Relaxed point defects in Cd2Si2AsP3 (C2)

Each is one defect in a periodic cell, named by the atoms that it adds and removes. Nearby atoms may have rearranged, and its site needn't be the most stable one. Unless it was free, the lattice is the bulk crystal's, which may come from another functional.

One Si vacancy (As8Cd16P24Si15), relaxed in r2SCAN:
63
Lattice="-5.4342 0 10.18 -17.4408 0 10.1917 13.5856 -11.4608 -25.45" pbc="T T T"
Cd 8.886 -11.421 -19.715
Si 7.669 -8.686 -17.15
P 5.993 -10.107 -16.64
As 2.178 -10.34 -15.277
Cd 6.044 -10.885 -14.053
P -1.52 -10.003 -13.756
Si 4.917 -8.983 -12.337
P 3.062 -10.099 -11.7
Cd 1.246 -8.544 -10.794
As 5.449 -7.646 -10.371
As -0.587 -10.317 -10.116
Cd -2.479 -8.577 -9.566
Cd 3.618 -5.831 -9.585
P -4.38 -10.086 -8.685
P 1.648 -7.225 -8.611
Si -6.12 -8.694 -8.294
Si -0.073 -5.801 -8.226
P -1.951 -6.938 -7.682
P 4.062 -4.126 -7.659
P -7.94 -9.843 -7.603
P -5.486 -7.231 -6.666
P 0.528 -4.392 -6.558
Cd -1.403 -8.56 -5.798
As -9.237 -7.487 -4.977
Cd -5.067 -8.535 -4.488
Cd 0.816 -5.781 -4.36
P -1.118 -7.279 -3.586
P -8.756 -8.807 -3.058
Si -2.772 -5.795 -3.147
P -4.625 -6.927 -2.548
P 1.323 -4.058 -2.501
Si -6.463 -5.769 -1.967
Si -0.508 -2.867 -1.879
P -8.148 -7.247 -1.583
P -2.177 -4.352 -1.495
Cd -10.151 -5.829 -0.703
Cd -4.057 -2.828 -0.609
As -5.983 -4.555 0.008
As -0.227 -1.552 0.088
Cd -7.951 -2.906 0.619
P -9.883 -4.374 1.449
P -3.792 -1.446 1.555
P -7.432 -1.287 2.533
Si -9.235 -5.786 3.101
Si -3.22 -2.969 3.134
Cd -12.819 -5.747 4.439
Cd -6.826 -2.875 4.449
As -8.74 -4.579 5.069
As -2.82 -1.73 5.094
Cd -10.613 -2.843 5.723
P -12.542 -4.325 6.588
P -6.569 -1.493 6.62
Si -14.267 -2.935 7.06
Si -8.241 -0.069 7.129
P -10.094 -1.248 7.653
Si -11.941 -0.091 8.238
P -13.678 -1.474 8.676
Cd -15.626 -0.022 9.603
Si -17.011 -2.921 12.071
Si -11.031 -0.128 12.15
Si -14.636 -0.041 13.339
P -16.366 -1.466 13.707
Cd -18.236 -0.184 14.777
